Relaxed crystal structures

Mg2Si5N8 (Cc), relaxed in HSE06:
{"group": "Cc", "cell": {"a": 14.092, "b": 5.353, "c": 9.539, "beta": 110.96}, "sites": [["Mg", "4a", 0, 0.2375, 0], ["Mg", "4a", 0.0502, 0.2596, 0.627], ["Si", "4a", 0.028, 0.2246, 0.3169], ["Si", "4a", 0.2186, 0.0042, 0.0166], ["Si", "4a", 0.2246, 0.3122, 0.2704], ["Si", "4a", 0.3312, 0.1855, 0.8224], ["Si", "4a", 0.3339, 0.4941, 0.5805], ["N", "4a", 0.0929, 0.0453, 0.4735], ["N", "4a", 0.0997, 0.3962, 0.232], ["N", "4a", 0.2458, 0.0162, 0.3547], ["N", "4a", 0.2582, 0.2774, 0.1139], ["N", "4a", 0.2887, 0.2265, 0.6314], ["N", "4a", 0.3153, 0.4848, 0.8903], ["N", "4a", 0.4555, 0.0891, 0.8949], ["N", "4a", 0.462, 0.4815, 0.6726]]}

HfSi2N4 (P-3m1), relaxed in HSE06:
{"group": "P-3m1", "cell": {"a": 3.03, "c": 10.137}, "sites": [["Hf", "1a", 0, 0, 0], ["N", "2d", "1/3", "2/3", 0.1195], ["Si", "2d", "1/3", "2/3", 0.291], ["N", "2d", "2/3", "1/3", 0.3365]]}

TiSi2N4 (P-3m1), relaxed in HSE06:
{"group": "P-3m1", "cell": {"a": 2.929, "c": 10.237}, "sites": [["Ti", "1a", 0, 0, 0], ["N", "2d", "1/3", "2/3", 0.1086], ["Si", "2d", "1/3", "2/3", 0.2784], ["N", "2d", "2/3", "1/3", 0.3263]]}

Ge3Si3N8 (P-6), relaxed in HSE06:
{"group": "P-6", "cell": {"a": 7.813, "c": 2.988}, "sites": [["Si", "3j", 0.1758, 0.7627, 0], ["N", "3j", 0.3158, 0.0179, 0], ["N", "1c", "1/3", "2/3", 0], ["Ge", "3k", 0.8295, 0.2288, 0.5], ["N", "3k", 0.6555, 0.9595, 0.5], ["N", "1f", "2/3", "1/3", 0.5]]}

Ge3N4 (P63/m), relaxed in HSE06:
{"group": "P6_3/m", "cell": {"a": 8.035, "c": 3.078}, "sites": [["Ge", "6h", 0.1716, 0.4062, 0.25], ["N", "2c", "1/3", "2/3", 0.25], ["N", "6h", 0.3305, 0.3023, 0.25]]}

SiN (P-3m1), relaxed in HSE06:
{"group": "P-3m1", "cell": {"a": 2.89, "c": 7.882}, "sites": [["Si", "2c", 0, 0, 0.1516], ["N", "2d", "1/3", "2/3", 0.2194]]}

SiN (Cmc21), relaxed in HSE06:
{"group": "Cmc2_1", "cell": {"a": 7.336, "b": 5.593, "c": 4.902}, "sites": [["Si", "8b", 0.1624, 0.1432, 0.2815], ["N", "8b", 0.2327, 0.119, 0.619]]}

TiSi5N8 (Pm), relaxed in HSE06:
{"group": "Pm", "cell": {"a": 7.812, "b": 2.944, "c": 7.685, "beta": 120.25}, "sites": [["Ti", "1a", 0.168, 0, 0.772], ["Si", "1a", 0.2242, 0, 0.4064], ["Si", "1a", 0.5923, 0, 0.8301], ["N", "1a", 0.3391, 0, 0.0542], ["N", "1a", 0.9651, 0, 0.3093], ["N", "1a", 0.6904, 0, 0.6716], ["N", "1a", 0.3395, 0, 0.6659], ["Si", "1b", 0.8203, 0.5, 0.2386], ["Si", "1b", 0.7538, 0.5, 0.5957], ["Si", "1b", 0.4074, 0.5, 0.1898], ["N", "1b", 0.6686, 0.5, 0.9752], ["N", "1b", 0.0052, 0.5, 0.6986], ["N", "1b", 0.2882, 0.5, 0.33], ["N", "1b", 0.6637, 0.5, 0.3395]]}

Y3Si6N11 (P4bm), relaxed in HSE06:
{"group": "P4bm", "cell": {"a": 9.888, "c": 4.846}, "sites": [["Y", "2a", 0, 0, 0], ["Y", "4c", 0.683, 0.183, 0.0116], ["Si", "8d", 0.2079, 0.0802, 0.5599], ["Si", "4c", 0.1193, 0.6193, 0.0724], ["N", "8d", 0.0789, 0.1812, 0.6824], ["N", "8d", 0.2232, 0.0796, 0.2055], ["N", "4c", 0.1531, 0.6531, 0.7244], ["N", "2b", 0.5, 0, 0.1009]]}

TaSi4N7 (P63mc), relaxed in HSE06:
{"group": "P6_3mc", "cell": {"a": 5.765, "c": 9.392}, "sites": [["Ta", "2b", "1/3", "2/3", 0.622], ["Si", "2a", 0, 0, 0.1947], ["Si", "6c", 0.1739, 0.8261, 0.9329], ["N", "2a", 0, 0, 0.0005], ["N", "6c", 0.1626, 0.8374, 0.7508], ["N", "6c", 0.4962, 0.5038, 0.9939]]}

Ti3Si21N32 (P-6), relaxed in HSE06:
{"group": "P-6", "cell": {"a": 15.406, "c": 2.932}, "sites": [["Ti", "3j", 0.5823, 0.3879, 0], ["Si", "3j", 0.0875, 0.3864, 0], ["Si", "3j", 0.0898, 0.8854, 0], ["Si", "3j", 0.5878, 0.88, 0], ["N", "3j", 0.1607, 0.0155, 0], ["N", "3j", 0.6705, 0.0078, 0], ["N", "3j", 0.1645, 0.5171, 0], ["N", "3j", 0.6751, 0.529, 0], ["N", "1e", "2/3", "1/3", 0], ["N", "3j", 0.1637, 0.3338, 0], ["Si", "3k", 0.7105, 0.5977, 0.5], ["Si", "3k", 0.9138, 0.1101, 0.5], ["Si", "3k", 0.4108, 0.6142, 0.5], ["Si", "3k", 0.3698, 0.2914, 0.5], ["N", "3k", 0.0173, 0.3506, 0.5], ["N", "3k", 0.4985, 0.348, 0.5], ["N", "3k", 0.019, 0.8526, 0.5], ["N", "3k", 0.516, 0.8479, 0.5], ["N", "1d", "1/3", "2/3", 0.5], ["N", "3k", 0.3244, 0.1639, 0.5]]}

Ti3Si21N32 (P-6), relaxed in HSE06:
{"group": "P-6", "cell": {"a": 15.248, "c": 2.905}, "sites": [["Ti", "3j", 0.5775, 0.3651, 0], ["Si", "3j", 0.0714, 0.3862, 0], ["Si", "3j", 0.0968, 0.8918, 0], ["Si", "3j", 0.5868, 0.8662, 0], ["N", "3j", 0.1648, 0.0224, 0], ["N", "3j", 0.6656, -0.0045, 0], ["N", "3j", 0.1559, 0.5175, 0], ["N", "3j", 0.6912, 0.5094, 0], ["N", "1f", "2/3", "1/3", 0.5], ["N", "3j", 0.1496, 0.3338, 0], ["Si", "3k", 0.7182, 0.5827, 0.5], ["Si", "3k", 0.9066, 0.106, 0.5], ["Si", "3k", 0.4099, 0.6122, 0.5], ["Si", "3k", 0.3676, 0.301, 0.5], ["N", "3k", -0.0024, 0.3521, 0.5], ["N", "3k", 0.497, 0.3586, 0.5], ["N", "3k", 0.0249, 0.8552, 0.5], ["N", "3k", 0.5157, 0.8354, 0.5], ["N", "1d", "1/3", "2/3", 0.5], ["N", "3k", 0.3279, 0.1735, 0.5]]}

TiSi5N8 (P-6), relaxed in r2SCAN:
{"group": "P-6", "cell": {"a": 13.342, "c": 2.905}, "sites": [["Ti", "3j", 0.972, 0.11, 0], ["Si", "3j", 0.3107, 0.7852, 0], ["Si", "3j", 0.6469, 0.4515, 0], ["N", "3j", 0.132, 0.2399, 0], ["N", "3j", 0.447, 0.9092, 0], ["N", "3j", 0.7889, 0.5623, 0], ["N", "1c", "1/3", "2/3", 0], ["N", "1e", "2/3", "1/3", 0], ["N", "1b", 0, 0, 0.5], ["Si", "3k", 0.2018, 0.3155, 0.5], ["Si", "3k", 0.773, 0.141, 0.5], ["Si", "3k", 0.5196, 0.9803, 0.5], ["N", "3k", 0.8984, 0.1351, 0.5], ["N", "3k", 0.2394, 0.7874, 0.5], ["N", "3k", 0.581, 0.4621, 0.5], ["N", "3k", 0.6582, 0.0007, 0.5]]}

Zr3Si21N32 (P-6), relaxed in r2SCAN:
{"group": "P-6", "cell": {"a": 15.427, "c": 2.947}, "sites": [["Zr", "3j", 0.5743, 0.3715, 0], ["Si", "3j", 0.0721, 0.3875, 0], ["Si", "3j", 0.0982, 0.8927, 0], ["Si", "3j", 0.5876, 0.8642, 0], ["N", "3j", 0.161, 0.0222, 0], ["N", "3j", 0.6718, 0.9904, 0], ["N", "3j", 0.156, 0.5189, 0], ["N", "3j", 0.6987, 0.522, 0], ["N", "1f", "2/3", "1/3", 0.5], ["N", "3j", 0.1478, 0.3339, 0], ["Si", "3k", 0.7245, 0.5928, 0.5], ["Si", "3k", 0.9084, 0.1016, 0.5], ["Si", "3k", 0.4085, 0.6106, 0.5], ["Si", "3k", 0.356, 0.2963, 0.5], ["N", "3k", 0.9997, 0.3519, 0.5], ["N", "3k", 0.4828, 0.3597, 0.5], ["N", "3k", 0.0278, 0.8582, 0.5], ["N", "3k", 0.5168, 0.8354, 0.5], ["N", "1d", "1/3", "2/3", 0.5], ["N", "3k", 0.3201, 0.1708, 0.5]]}

Hf3Si21N32 (P-6), relaxed in r2SCAN:
{"group": "P-6", "cell": {"a": 15.386, "c": 2.944}, "sites": [["Hf", "3j", 0.5734, 0.3689, 0], ["Si", "3j", 0.0709, 0.3874, 0], ["Si", "3j", 0.0987, 0.8933, 0], ["Si", "3j", 0.5875, 0.8634, 0], ["N", "3j", 0.1623, 0.0231, 0], ["N", "3j", 0.6709, 0.99, 0], ["N", "3j", 0.1553, 0.5189, 0], ["N", "3j", 0.6982, 0.5184, 0], ["N", "1f", "2/3", "1/3", 0.5], ["N", "3j", 0.1468, 0.3338, 0], ["Si", "3k", 0.7241, 0.5905, 0.5], ["Si", "3k", 0.9074, 0.1019, 0.5], ["Si", "3k", 0.4085, 0.6104, 0.5], ["Si", "3k", 0.3578, 0.2984, 0.5], ["N", "3k", 0.998, 0.352, 0.5], ["N", "3k", 0.4848, 0.3619, 0.5], ["N", "3k", 0.028, 0.8584, 0.5], ["N", "3k", 0.5168, 0.8344, 0.5], ["N", "1d", "1/3", "2/3", 0.5], ["N", "3k", 0.3219, 0.1723, 0.5]]}

HfSi8N12 (P21/m), relaxed in r2SCAN:
{"group": "P2_1/m", "cell": {"a": 7.671, "b": 2.951, "c": 20.846, "beta": 101.93}, "sites": [["Hf", "2e", 0.7942, 0.25, 0.4772], ["Si", "2e", 0.9291, 0.25, 0.2465], ["Si", "2e", 0.2497, 0.25, 0.926], ["Si", "2e", 0.571, 0.25, 0.6051], ["Si", "2e", 0.0991, 0.25, 0.1295], ["Si", "2e", 0.4189, 0.25, 0.8089], ["Si", "2e", 0.3318, 0.25, 0.2641], ["Si", "2e", 0.6504, 0.25, 0.9435], ["Si", "2e", 0.9646, 0.25, 0.6225], ["N", "2e", -0.007, 0.25, 0.3316], ["N", "2e", 0.3206, 0.25, 0.0107], ["N", "2e", 0.6383, 0.25, 0.6903], ["N", "2e", 0.5447, 0.25, 0.4186], ["N", "2e", 0.8716, 0.25, 0.0956], ["N", "2e", 0.1913, 0.25, 0.7754], ["N", "2e", 0.4894, 0.25, 0.2149], ["N", "2e", 0.8089, 0.25, 0.8945], ["N", "2e", 0.083, 0.25, 0.5596], ["N", "2e", 0.1202, 0.25, 0.214], ["N", "2e", 0.4398, 0.25, 0.8931], ["N", "2e", 0.7583, 0.25, 0.5728]]}

HfSi5N8 (C2/m), relaxed in r2SCAN:
{"group": "C2/m", "cell": {"a": 27.331, "b": 2.955, "c": 7.7, "beta": 90.61}, "sites": [["Hf", "4i", 0.0112, 0, 0.7522], ["Si", "4i", 0.1734, 0, 0.4308], ["Si", "4i", 0.1849, 0, 0.0385], ["Si", "4i", 0.2729, 0, 0.275], ["Si", "4i", 0.4133, 0, 0.9499], ["Si", "4i", 0.4236, 0, 0.5616], ["N", "4i", 0.0541, 0, 0.5266], ["N", "4i", 0.1218, 0, 0.0534], ["N", "4i", 0.2095, 0, 0.618], ["N", "4i", 0.2099, 0, 0.2479], ["N", "4i", 0.2982, 0, 0.0687], ["N", "4i", 0.3608, 0, 0.5652], ["N", "4i", 0.4501, 0, 0.7671], ["N", "4i", 0.4536, 0, 0.1191]]}

HfSi5N8 (C2/m), relaxed in HSE06:
{"group": "C2/m", "cell": {"a": 27.315, "b": 2.954, "c": 7.691, "beta": 90.71}, "sites": [["Hf", "4i", 0.0109, 0, 0.7507], ["Si", "4i", 0.1735, 0, 0.4304], ["Si", "4i", 0.1849, 0, 0.0378], ["Si", "4i", 0.2728, 0, 0.2753], ["Si", "4i", 0.4132, 0, 0.9521], ["Si", "4i", 0.4235, 0, 0.5633], ["N", "4i", 0.0537, 0, 0.5236], ["N", "4i", 0.1218, 0, 0.0517], ["N", "4i", 0.2096, 0, 0.6178], ["N", "4i", 0.2098, 0, 0.2476], ["N", "4i", 0.2982, 0, 0.0691], ["N", "4i", 0.3608, 0, 0.5652], ["N", "4i", 0.4499, 0, 0.769], ["N", "4i", 0.4537, 0, 0.1213]]}

HfSi5N8 (Pnma), relaxed in HSE06:
{"group": "Pnma", "cell": {"a": 7.735, "b": 2.965, "c": 27.053}, "sites": [["Hf", "4c", 0.7601, 0.25, 0.7622], ["Si", "4c", 0.4328, 0.25, 0.9222], ["Si", "4c", 0.0417, 0.25, 0.9359], ["Si", "4c", 0.2753, 0.25, 0.0236], ["Si", "4c", 0.948, 0.25, 0.1627], ["Si", "4c", 0.5638, 0.25, 0.1762], ["N", "4c", 0.5216, 0.25, 0.8002], ["N", "4c", 0.0577, 0.25, 0.8723], ["N", "4c", 0.6196, 0.25, 0.9582], ["N", "4c", 0.2512, 0.25, 0.9599], ["N", "4c", 0.0663, 0.25, 0.0475], ["N", "4c", 0.5631, 0.25, 0.1126], ["N", "4c", 0.7701, 0.25, 0.2015], ["N", "4c", 0.1186, 0.25, 0.2018]]}

HfSi5N8 (Cmc21), relaxed in HSE06:
{"group": "Cmc2_1", "cell": {"a": 2.96, "b": 27.156, "c": 7.748}, "sites": [["Hf", "4a", 0, 0.0123, 0.2399], ["Si", "4a", 0, 0.1739, 0.574], ["Si", "4a", 0, 0.1831, 0.9617], ["Si", "4a", 0, 0.7246, 0.2742], ["Si", "4a", 0, 0.5859, 0.9441], ["Si", "4a", 0, 0.5753, 0.5616], ["N", "4a", 0, 0.0529, 0.4723], ["N", "4a", 0, 0.1205, 0.9397], ["N", "4a", 0, 0.2066, 0.3805], ["N", "4a", 0, 0.2113, 0.7576], ["N", "4a", 0, 0.6989, 0.0705], ["N", "4a", 0, 0.6389, 0.5729], ["N", "4a", 0, 0.5481, 0.765], ["N", "4a", 0, 0.5466, 0.113]]}
